Relaxed structures from a DFT study of the etch step (*Cl)2(*N)GaCl → the surface without it + GaCl3(g) (GaCl3 leaving; once the site has reacted with 3 Cl2) on bare GaN(10-10)

They can include metastable forms, forms that only their symmetry keeps from distorting, and reference structures, such as a clean host or a free molecule. Many lattices were held, and may come from another functional. Learned potentials proposed many of the starting structures, and made any amorphous part.

A slab (4 Cl, 48 Ga and 48 N atoms), relaxed in r2SCAN+rVV10 with the first 48 atoms held:
100
Lattice="10.8451 0 0 -4.9375 9.0948 0 0 0 25" pbc="T T F"
N 8.517 0.959 6
N 0.464 2.475 6
N 3.256 3.991 6
N 6.048 5.507 6
N -2.005 7.022 6
N 0.787 8.538 6
Ga 1.319 0.9 6.248
Ga 4.111 2.416 6.248
Ga 6.903 3.932 6.249
Ga -1.15 5.448 6.248
Ga 1.642 6.963 6.248
Ga 4.434 8.479 6.248
Ga 6.825 0.746 6.797
Ga -1.228 2.262 6.797
Ga 1.564 3.777 6.797
Ga 4.356 5.293 6.797
Ga -3.697 6.809 6.797
Ga -0.904 8.325 6.797
N 3.105 0.939 6.881
N 5.897 2.455 6.882
N -2.155 3.97 6.882
N 0.637 5.486 6.881
N 3.429 7.002 6.881
N -4.624 8.518 6.881
N 7.118 0.207 8.729
N -0.935 1.723 8.729
N 1.857 3.238 8.729
N 4.649 4.754 8.729
N -3.404 6.27 8.729
N -0.612 7.786 8.729
Ga -0.011 0.02 8.779
Ga 2.781 1.536 8.779
Ga 5.574 3.052 8.779
Ga -2.48 4.567 8.779
Ga 0.313 6.083 8.779
Ga 3.105 7.599 8.779
N 1.699 0.199 9.649
Ga 8.215 1.515 9.622
N 4.491 1.715 9.649
Ga 0.163 3.03 9.622
N 7.283 3.232 9.65
Ga 2.955 4.546 9.622
N -0.77 4.747 9.649
Ga 5.747 6.062 9.622
N 2.023 6.262 9.649
Ga -2.306 7.577 9.622
N 4.815 7.778 9.649
Ga 0.486 9.093 9.622
Ga 1.396 0.766 11.487
N 8.501 0.959 11.481
Ga 4.202 2.278 11.502
N 0.46 2.479 11.482
Ga 6.974 3.786 11.51
N 3.258 3.994 11.482
Ga -1.078 5.324 11.499
N 6.057 5.509 11.479
Ga 1.721 6.834 11.514
N -1.994 7.033 11.479
Ga 4.488 8.336 11.5
N 0.775 8.532 11.487
Ga 9.588 2.29 12.345
Ga 1.541 3.824 12.346
Ga 6.785 0.76 12.401
N 3.09 0.944 12.369
N 5.886 2.484 12.407
N -2.157 4.009 12.42
Ga 4.349 5.333 12.362
N 0.602 5.521 12.428
Ga -3.689 6.837 12.36
N 3.414 7.029 12.418
Ga -0.909 8.335 12.432
N -4.63 8.541 12.374
N 7.101 0.177 14.248
Ga 2.922 1.538 14.209
N 9.893 1.667 14.222
N 1.904 3.2 14.201
N 4.689 4.725 14.25
N -3.38 6.286 14.227
Ga 5.825 9.03 14.216
Ga 8.296 4.536 14.293
Ga 0.371 6.153 14.31
N -0.639 7.801 14.317
Ga 5.587 2.993 14.356
Ga 3.105 7.586 14.379
Ga 8.103 1.623 14.913
Ga 0.205 2.95 14.94
Ga 2.909 4.664 14.881
Ga 5.694 6.194 14.913
N -0.718 4.661 15.034
N 1.673 0.253 15.062
N 4.487 1.721 15.142
N 2.039 6.223 15.123
N 4.823 7.77 15.149
N 7.291 3.232 15.157
Ga -2.324 7.588 15.227
Ga 5.39 0.091 15.268
Cl 1.243 1.062 16.579
Cl -0.54 4.377 16.815
Cl -2.502 6.989 17.291
Cl 1.03 8.639 17.289

A slab (4 Cl, 48 Ga and 48 N atoms), relaxed in r2SCAN+rVV10 with the first 48 atoms held:
100
Lattice="10.8451 0 0 -4.9375 9.0948 0 0 0 25" pbc="T T F"
N 8.517 0.959 6
N 0.464 2.475 6
N 3.256 3.991 6
N 6.048 5.507 6
N -2.005 7.022 6
N 0.787 8.538 6
Ga 1.319 0.9 6.248
Ga 4.111 2.416 6.248
Ga 6.903 3.932 6.249
Ga -1.15 5.448 6.248
Ga 1.642 6.963 6.248
Ga 4.434 8.479 6.248
Ga 6.825 0.746 6.797
Ga -1.228 2.262 6.797
Ga 1.564 3.777 6.797
Ga 4.356 5.293 6.797
Ga -3.697 6.809 6.797
Ga -0.904 8.325 6.797
N 3.105 0.939 6.881
N 5.897 2.455 6.882
N -2.155 3.97 6.882
N 0.637 5.486 6.881
N 3.429 7.002 6.881
N -4.624 8.518 6.881
N 7.118 0.207 8.729
N -0.935 1.723 8.729
N 1.857 3.238 8.729
N 4.649 4.754 8.729
N -3.404 6.27 8.729
N -0.612 7.786 8.729
Ga -0.011 0.02 8.779
Ga 2.781 1.536 8.779
Ga 5.574 3.052 8.779
Ga -2.48 4.567 8.779
Ga 0.313 6.083 8.779
Ga 3.105 7.599 8.779
N 1.699 0.199 9.649
Ga 8.215 1.515 9.622
N 4.491 1.715 9.649
Ga 0.163 3.03 9.622
N 7.283 3.232 9.65
Ga 2.955 4.546 9.622
N -0.77 4.747 9.649
Ga 5.747 6.062 9.622
N 2.023 6.262 9.649
Ga -2.306 7.577 9.622
N 4.815 7.778 9.649
Ga 0.486 9.093 9.622
N -2.005 7.019 11.446
Ga 1.391 0.765 11.486
N 8.489 0.95 11.497
Ga 4.201 2.285 11.504
N 0.461 2.479 11.481
Ga 6.972 3.789 11.511
N 3.278 4.008 11.496
Ga -1.081 5.32 11.494
N 6.057 5.51 11.484
Ga 1.722 6.829 11.511
Ga 4.492 8.331 11.504
N 0.776 8.532 11.484
Ga 9.587 2.288 12.338
Ga 1.558 3.818 12.337
Ga 6.769 0.754 12.416
N 3.085 0.951 12.371
N 5.884 2.484 12.418
N -2.155 4.004 12.415
Ga 4.376 5.345 12.415
N 0.608 5.503 12.414
Ga -3.683 6.835 12.374
N 3.407 7.029 12.42
Ga -0.937 8.325 12.375
N -4.626 8.541 12.372
Ga 2.905 1.533 14.218
N 9.898 1.657 14.211
N 1.913 3.21 14.21
N -3.347 6.307 14.201
N -0.678 7.753 14.201
Ga 5.823 9.005 14.219
N 7.06 0.15 14.323
Ga 8.288 4.55 14.279
N 4.723 4.769 14.322
Ga 0.365 6.131 14.278
Ga 5.586 3.016 14.365
Ga 3.118 7.564 14.368
Ga 8.107 1.617 14.898
Ga 0.194 2.966 14.902
Ga 2.923 4.688 14.899
Ga 5.268 0.044 15.138
N 1.679 0.229 15.106
N 4.489 1.723 15.143
N 7.302 3.224 15.143
N -0.724 4.654 15.056
N 2.013 6.237 15.146
Ga 5.787 6.214 15.138
N 4.801 7.781 15.145
Ga -2.304 7.568 15.308
Cl 1.224 1.069 16.601
Cl -0.661 4.541 16.85
Cl 7.147 6.479 17.086
Cl -0.637 8.148 17.087

A slab (6 Cl, 48 Ga and 48 N atoms), relaxed in r2SCAN+rVV10 with the first 48 atoms held:
102
Lattice="10.8451 0 0 -4.9375 9.0948 0 0 0 25" pbc="T T F"
N 8.517 0.959 6
N 0.464 2.475 6
N 3.256 3.991 6
N 6.048 5.507 6
N -2.005 7.022 6
N 0.787 8.538 6
Ga 1.319 0.9 6.248
Ga 4.111 2.416 6.248
Ga 6.903 3.932 6.249
Ga -1.15 5.448 6.248
Ga 1.642 6.963 6.248
Ga 4.434 8.479 6.248
Ga 6.825 0.746 6.797
Ga -1.228 2.262 6.797
Ga 1.564 3.777 6.797
Ga 4.356 5.293 6.797
Ga -3.697 6.809 6.797
Ga -0.904 8.325 6.797
N 3.105 0.939 6.881
N 5.897 2.455 6.882
N -2.155 3.97 6.882
N 0.637 5.486 6.881
N 3.429 7.002 6.881
N -4.624 8.518 6.881
N 7.118 0.207 8.729
N -0.935 1.723 8.729
N 1.857 3.238 8.729
N 4.649 4.754 8.729
N -3.404 6.27 8.729
N -0.612 7.786 8.729
Ga -0.011 0.02 8.779
Ga 2.781 1.536 8.779
Ga 5.574 3.052 8.779
Ga -2.48 4.567 8.779
Ga 0.313 6.083 8.779
Ga 3.105 7.599 8.779
N 1.699 0.199 9.649
Ga 8.215 1.515 9.622
N 4.491 1.715 9.649
Ga 0.163 3.03 9.622
N 7.283 3.232 9.65
Ga 2.955 4.546 9.622
N -0.77 4.747 9.649
Ga 5.747 6.062 9.622
N 2.023 6.262 9.649
Ga -2.306 7.577 9.622
N 4.815 7.778 9.649
Ga 0.486 9.093 9.622
N -2.005 7.026 11.449
Ga 1.394 0.756 11.495
N 8.497 0.944 11.484
Ga 4.188 2.284 11.504
N 0.473 2.473 11.472
Ga 6.983 3.806 11.508
N 3.276 4.003 11.485
Ga -1.085 5.323 11.498
N 6.046 5.509 11.461
Ga 1.716 6.832 11.513
Ga 4.514 8.33 11.515
N 0.78 8.541 11.466
Ga 9.593 2.284 12.319
Ga 1.559 3.823 12.325
Ga 6.791 0.735 12.398
N 3.087 0.95 12.433
N 5.88 2.467 12.423
N -2.148 3.995 12.422
Ga 4.369 5.344 12.395
N 0.607 5.501 12.418
Ga -3.673 6.822 12.41
N 3.412 7.036 12.427
Ga -0.925 8.306 12.41
N -4.609 8.552 12.426
Ga 2.798 1.487 14.249
N 9.919 1.654 14.166
N 1.909 3.198 14.188
N 7.414 6.262 14.171
N -0.618 7.823 14.191
N 7.103 0.188 14.325
Ga 5.67 3.113 14.269
Ga 8.28 4.626 14.297
N 4.67 4.754 14.297
Ga 0.321 6.188 14.28
Ga 5.85 8.999 14.29
Ga 3.124 7.557 14.372
Ga 8.153 1.651 14.885
Ga 0.156 3.028 14.855
Ga 2.888 4.68 14.924
Ga 5.777 6.222 15.028
N 4.512 1.748 15.143
N -0.731 4.69 15.093
N 1.998 6.245 15.147
Ga 0.418 9.041 15.099
N 7.317 3.236 15.161
N 4.796 7.784 15.2
N 1.602 0.427 15.541
Cl 0.826 1.645 16.663
Cl 4.153 2.469 16.717
Cl -0.727 4.762 16.872
Ga -2.607 8.282 16.95
Cl 7.127 6.362 17.225
Cl -0.264 8.263 17.205
Cl -2.882 9.081 18.953

A slab (6 Cl, 48 Ga and 48 N atoms), relaxed in r2SCAN+rVV10 with the first 48 atoms held:
102
Lattice="10.8451 0 0 -4.9375 9.0948 0 0 0 27.5" pbc="T T F"
N 8.517 0.959 6
N 0.464 2.475 6
N 3.256 3.991 6
N 6.048 5.507 6
N -2.005 7.022 6
N 0.787 8.538 6
Ga 1.319 0.9 6.248
Ga 4.111 2.416 6.248
Ga 6.903 3.932 6.249
Ga -1.15 5.448 6.248
Ga 1.642 6.963 6.248
Ga 4.434 8.479 6.248
Ga 6.825 0.746 6.797
Ga -1.228 2.262 6.797
Ga 1.564 3.777 6.797
Ga 4.356 5.293 6.797
Ga -3.697 6.809 6.797
Ga -0.904 8.325 6.797
N 3.105 0.939 6.881
N 5.897 2.455 6.882
N -2.155 3.97 6.882
N 0.637 5.486 6.881
N 3.429 7.002 6.881
N -4.624 8.518 6.881
N 7.118 0.207 8.729
N -0.935 1.723 8.729
N 1.857 3.238 8.729
N 4.649 4.754 8.729
N -3.404 6.27 8.729
N -0.612 7.786 8.729
Ga -0.011 0.02 8.779
Ga 2.781 1.536 8.779
Ga 5.574 3.052 8.779
Ga -2.48 4.567 8.779
Ga 0.313 6.083 8.779
Ga 3.105 7.599 8.779
N 1.699 0.199 9.649
Ga 8.215 1.515 9.622
N 4.491 1.715 9.649
Ga 0.163 3.03 9.622
N 7.283 3.232 9.65
Ga 2.955 4.546 9.622
N -0.77 4.747 9.649
Ga 5.747 6.062 9.622
N 2.023 6.262 9.649
Ga -2.306 7.577 9.622
N 4.815 7.778 9.649
Ga 0.486 9.093 9.622
Ga 1.392 0.756 11.498
N 8.523 0.954 11.469
Ga 4.182 2.28 11.495
N 0.46 2.467 11.483
Ga 6.985 3.817 11.501
N 3.257 3.994 11.469
Ga -1.086 5.324 11.501
N 6.052 5.521 11.463
Ga 1.711 6.836 11.51
N -2.021 7.025 11.477
Ga 4.525 8.34 11.504
N 0.776 8.542 11.467
Ga 6.818 0.763 12.344
Ga 1.546 3.816 12.336
N 3.092 0.956 12.428
Ga 9.584 2.29 12.369
N 5.88 2.47 12.394
N -2.154 4.003 12.418
Ga 4.361 5.323 12.351
N 0.612 5.506 12.416
N 3.431 7.037 12.422
Ga -0.935 8.308 12.422
N -4.622 8.544 12.437
Ga -3.682 6.814 12.471
N 7.159 0.211 14.219
Ga 2.754 1.501 14.247
N 9.872 1.693 14.222
Ga 5.668 3.102 14.241
N 1.882 3.244 14.201
N 4.621 4.723 14.211
N 7.379 6.224 14.248
N -0.6 7.784 14.222
Ga 0.02 0.002 14.269
Ga 8.281 4.592 14.298
Ga 0.336 6.159 14.288
Ga 3.101 7.573 14.299
Ga 2.873 4.703 14.908
Ga 0.466 9.088 14.857
Ga 0.153 3.021 14.973
Ga 5.741 6.06 15.047
Ga 8.137 1.63 15.062
N 4.525 1.71 15.086
N -0.742 4.709 15.129
N 7.28 3.247 15.163
N 2.018 6.29 15.169
N 4.845 7.793 15.191
N 1.578 0.447 15.349
Cl 0.969 1.556 16.617
Cl 4.315 2.193 16.771
Cl -0.953 5.088 16.847
Ga 4.768 7.983 17.067
Cl 8.088 0.541 17.268
Cl 4.977 5.638 17.299
Cl 5.943 8.425 18.795

A slab (6 Cl, 48 Ga and 48 N atoms), relaxed in r2SCAN+rVV10 with the first 48 atoms held:
102
Lattice="10.8451 0 0 -4.9375 9.0948 0 0 0 27.5" pbc="T T F"
N 8.517 0.959 6
N 0.464 2.475 6
N 3.256 3.991 6
N 6.048 5.507 6
N -2.005 7.022 6
N 0.787 8.538 6
Ga 1.319 0.9 6.248
Ga 4.111 2.416 6.248
Ga 6.903 3.932 6.249
Ga -1.15 5.448 6.248
Ga 1.642 6.963 6.248
Ga 4.434 8.479 6.248
Ga 6.825 0.746 6.797
Ga -1.228 2.262 6.797
Ga 1.564 3.777 6.797
Ga 4.356 5.293 6.797
Ga -3.697 6.809 6.797
Ga -0.904 8.325 6.797
N 3.105 0.939 6.881
N 5.897 2.455 6.882
N -2.155 3.97 6.882
N 0.637 5.486 6.881
N 3.429 7.002 6.881
N -4.624 8.518 6.881
N 7.118 0.207 8.729
N -0.935 1.723 8.729
N 1.857 3.238 8.729
N 4.649 4.754 8.729
N -3.404 6.27 8.729
N -0.612 7.786 8.729
Ga -0.011 0.02 8.779
Ga 2.781 1.536 8.779
Ga 5.574 3.052 8.779
Ga -2.48 4.567 8.779
Ga 0.313 6.083 8.779
Ga 3.105 7.599 8.779
N 1.699 0.199 9.649
Ga 8.215 1.515 9.622
N 4.491 1.715 9.649
Ga 0.163 3.03 9.622
N 7.283 3.232 9.65
Ga 2.955 4.546 9.622
N -0.77 4.747 9.649
Ga 5.747 6.062 9.622
N 2.023 6.262 9.649
Ga -2.306 7.577 9.622
N 4.815 7.778 9.649
Ga 0.486 9.093 9.622
Ga 1.392 0.76 11.505
N 8.525 0.954 11.469
Ga 4.182 2.277 11.498
N 0.466 2.472 11.49
Ga 6.985 3.814 11.502
N 3.256 3.99 11.47
Ga -1.086 5.319 11.496
N 6.051 5.519 11.467
Ga 1.708 6.836 11.507
N -2.01 7.028 11.468
Ga 4.528 8.341 11.504
N 0.778 8.546 11.469
Ga 6.82 0.768 12.346
Ga 4.351 5.314 12.348
N 3.088 0.964 12.436
Ga 9.591 2.285 12.373
N 5.878 2.474 12.4
Ga 1.553 3.82 12.359
N -2.152 3.996 12.413
N 0.608 5.503 12.402
Ga -3.669 6.823 12.443
N 3.433 7.031 12.406
Ga -0.937 8.317 12.422
N -4.622 8.544 12.449
N 7.163 0.215 14.222
N 9.879 1.688 14.228
N 1.903 3.268 14.232
N 4.619 4.717 14.231
N 7.422 6.228 14.222
N -0.619 7.789 14.216
Ga 2.758 1.513 14.263
Ga 5.669 3.091 14.256
Ga 8.292 4.574 14.292
Ga 0.313 6.16 14.263
Ga 3.087 7.57 14.274
Ga -4.916 9.09 14.296
Ga 5.748 6.096 14.895
Ga 0.468 9.073 14.856
Ga 0.167 3.017 14.986
Ga 2.878 4.738 14.989
Ga 8.147 1.626 15.073
N 4.534 1.698 15.094
N -0.743 4.704 15.119
N 1.979 6.318 15.123
N 7.285 3.243 15.17
N 4.833 7.751 15.182
N 1.581 0.454 15.357
Cl 0.97 1.55 16.632
Cl 4.348 2.148 16.792
Cl -0.956 5.108 16.832
Ga 4.623 7.812 17.072
Cl 8.157 0.525 17.295
Cl 4.104 5.647 17.455
Cl 6.169 8.089 18.523

A slab (3 Cl, 47 Ga and 48 N atoms), relaxed in r2SCAN+rVV10 with the first 48 atoms held:
98
Lattice="10.8451 0 0 -4.9375 9.0948 0 0 0 27.5" pbc="T T F"
N 8.517 0.959 6
N 0.464 2.475 6
N 3.256 3.991 6
N 6.048 5.507 6
N -2.005 7.022 6
N 0.787 8.538 6
Ga 1.319 0.9 6.248
Ga 4.111 2.416 6.248
Ga 6.903 3.932 6.249
Ga -1.15 5.448 6.248
Ga 1.642 6.963 6.248
Ga 4.434 8.479 6.248
Ga 6.825 0.746 6.797
Ga -1.228 2.262 6.797
Ga 1.564 3.777 6.797
Ga 4.356 5.293 6.797
Ga -3.697 6.809 6.797
Ga -0.904 8.325 6.797
N 3.105 0.939 6.881
N 5.897 2.455 6.882
N -2.155 3.97 6.882
N 0.637 5.486 6.881
N 3.429 7.002 6.881
N -4.624 8.518 6.881
N 7.118 0.207 8.729
N -0.935 1.723 8.729
N 1.857 3.238 8.729
N 4.649 4.754 8.729
N -3.404 6.27 8.729
N -0.612 7.786 8.729
Ga -0.011 0.02 8.779
Ga 2.781 1.536 8.779
Ga 5.574 3.052 8.779
Ga -2.48 4.567 8.779
Ga 0.313 6.083 8.779
Ga 3.105 7.599 8.779
N 1.699 0.199 9.649
Ga 8.215 1.515 9.622
N 4.491 1.715 9.649
Ga 0.163 3.03 9.622
N 7.283 3.232 9.65
Ga 2.955 4.546 9.622
N -0.77 4.747 9.649
Ga 5.747 6.062 9.622
N 2.023 6.262 9.649
Ga -2.306 7.577 9.622
N 4.815 7.778 9.649
Ga 0.486 9.093 9.622
Ga 1.394 0.75 11.501
N 8.518 0.95 11.475
Ga 4.184 2.279 11.501
N 0.475 2.469 11.472
Ga 6.983 3.815 11.503
N 3.263 3.993 11.479
Ga -1.086 5.321 11.498
N 6.048 5.517 11.466
Ga 1.711 6.832 11.511
N -2.008 7.026 11.467
Ga 4.524 8.329 11.518
N 0.773 8.542 11.472
Ga 6.812 0.755 12.346
Ga -1.24 2.29 12.336
Ga 1.548 3.815 12.34
N 3.094 0.957 12.433
N 5.882 2.471 12.414
N -2.152 3.994 12.415
Ga 4.353 5.335 12.361
N 0.607 5.501 12.413
Ga -3.674 6.829 12.44
N 3.408 7.032 12.418
Ga -0.937 8.309 12.424
N -4.616 8.549 12.428
N 9.906 1.693 14.185
N 1.884 3.24 14.207
N 7.41 6.226 14.21
N -0.6 7.783 14.222
N 7.149 0.204 14.268
Ga 2.738 1.492 14.253
Ga 5.659 3.117 14.263
Ga 8.289 4.599 14.292
N 4.639 4.741 14.266
Ga 0.331 6.151 14.282
Ga 5.891 9.039 14.312
Ga 3.128 7.562 14.356
Ga 8.155 1.677 14.878
Ga 2.865 4.709 14.902
Ga 5.723 6.231 14.902
Ga 0.444 9.093 14.871
Ga 0.164 3.008 14.983
N 4.513 1.725 15.103
N -0.745 4.696 15.133
N 7.293 3.242 15.177
N 1.995 6.276 15.169
N 4.799 7.785 15.178
N 1.573 0.426 15.339
Cl 0.934 1.483 16.631
Cl 4.287 2.246 16.777
Cl -0.955 5.097 16.846
